Relaxed surfaces of KSr3Ta4O12 (Im-3)

Miller indices refer to the conventional cell with roughly a = 8.0 Å. A slab's termination, or an adsorbate's site, needn't be the most stable one. Unless it was free, the lattice is the bulk crystal's, which may come from another functional.

A (100) slab (3 K, 36 O, 9 Sr and 12 Ta atoms), relaxed in r2SCAN with the first 20 atoms held:
60
Lattice="8.0392 0 0 0 8.0392 0 0 0 25.6968" pbc="T T F"
Sr 0 0 11.8
Sr 4.02 0 11.8
O 2.044 1.922 11.8
O 5.995 1.922 11.8
Sr 0 4.02 11.8
K 4.02 4.02 11.8
O 2.044 6.117 11.8
O 5.995 6.117 11.8
O 0 1.975 13.722
O 0 6.064 13.722
O 2.098 0 13.844
O 5.942 0 13.844
Ta 2.01 2.01 13.809
Ta 6.029 2.01 13.809
O 1.922 4.02 13.775
O 6.117 4.02 13.775
Ta 2.01 6.029 13.809
Ta 6.029 6.029 13.809
O 4.02 2.044 13.897
O 4.02 5.995 13.897
K 0 0 7.603
O 2.053 2.207 7.846
O 5.986 2.207 7.846
O 2.053 5.832 7.846
O 5.986 5.832 7.846
Sr 0 4.02 7.936
Sr 4.02 4.02 7.945
Sr 4.02 0 7.981
O 2.073 0 9.72
O 5.966 0 9.72
Ta 2.006 2.016 9.76
O 4.02 2.003 9.77
Ta 6.033 2.016 9.76
Ta 2.006 6.023 9.76
O 4.02 6.036 9.77
Ta 6.033 6.023 9.76
O 0 1.998 9.86
O 1.93 4.02 9.916
O 6.109 4.02 9.916
O 0 6.041 9.86
K 0 0 15.847
O 1.978 2.068 15.824
O 6.061 2.068 15.824
O 1.978 5.971 15.824
O 6.061 5.971 15.824
Sr 4.02 0 15.909
Sr 0 4.02 15.931
Sr 4.02 4.02 15.926
Ta 1.995 2.002 17.733
O 4.02 2.016 17.748
Ta 6.044 2.002 17.733
Ta 1.995 6.037 17.733
O 4.02 6.023 17.748
Ta 6.044 6.037 17.733
O 2.048 0 17.811
O 5.992 0 17.811
O 2.017 4.02 17.807
O 6.023 4.02 17.807
O 0 2.039 17.861
O 0 6 17.861

A (211) slab (4 K, 48 O, 12 Sr and 16 Ta atoms), relaxed in r2SCAN with the first 26 atoms held:
80
Lattice="6.9622 0 0 0 11.3692 0 0 0 28.688" pbc="T T F"
Sr 0 0 12.703
Ta 3.481 0 12.703
K 0 5.685 12.703
Ta 3.481 5.685 12.703
O 0.071 8.565 12.653
O 6.892 2.805 12.753
O 2.25 1.397 13.466
O 2.352 4.201 13.46
O 2.391 9.886 13.516
O 2.352 7.081 13.609
O 4.672 0.086 14.322
Ta 1.16 2.842 14.344
Sr 4.641 2.842 14.344
Ta 1.16 8.527 14.344
Sr 4.641 8.527 14.344
O 4.611 5.598 14.366
O 6.931 9.972 15.079
O 6.931 1.483 15.228
O 0.071 4.288 15.222
O 6.892 7.168 15.172
O 2.391 2.88 15.935
K 2.321 0 15.985
Ta 5.802 0 15.985
Sr 2.321 5.685 15.985
Ta 5.802 5.685 15.985
O 2.25 8.489 16.035
O 1.651 9.998 7.681
Sr 0.354 2.848 8.027
O 6.719 5.271 8.069
Ta 2.938 8.727 8.292
O 2.291 6.973 8.407
O 2.109 1.261 8.635
O 2.259 4.279 8.825
Sr 4.474 5.424 9.228
K 4.797 0.144 9.263
O 5.026 2.952 9.32
Ta 1.049 5.653 9.336
Ta 1.4 11.047 9.278
O 4.438 8.587 9.492
O 6.884 7.085 10.265
O 6.954 9.924 10.261
O 0.09 1.407 10.434
O 0.207 4.217 10.483
Sr 2.398 2.715 10.818
Ta 5.871 2.815 11.008
Ta 5.821 8.535 11.019
O 2.393 5.901 11.062
O 2.286 11.25 11.144
Sr 2.299 8.459 11.312
O 4.601 4.285 11.79
O 4.575 1.482 11.866
O 4.626 7.21 12.011
O 4.726 9.963 11.983
O 4.672 4.213 16.747
O 4.682 9.887 16.745
O 4.65 1.448 16.808
O 4.59 7.098 16.767
Sr 0.076 2.761 17.402
O 6.884 0.095 17.635
O 0.03 5.716 17.559
Ta 3.491 2.854 17.669
Ta 3.42 8.5 17.669
Sr 6.884 8.417 17.913
O 2.317 4.285 18.331
O 2.217 9.961 18.252
O 2.298 1.477 18.397
O 2.246 7.144 18.381
O 4.798 2.921 19.252
O 4.4 8.657 19.287
Ta 0.939 5.398 19.41
K 4.506 5.832 19.408
Ta 1.317 11.354 19.376
Sr 4.867 11.124 19.465
O 0.136 9.965 19.916
O 0.245 6.944 20.141
O 0.013 1.3 20.248
Ta 6.346 3.06 20.399
O 2.622 11.017 20.639
Sr 2.018 8.541 20.666
O 0.729 4.286 20.969
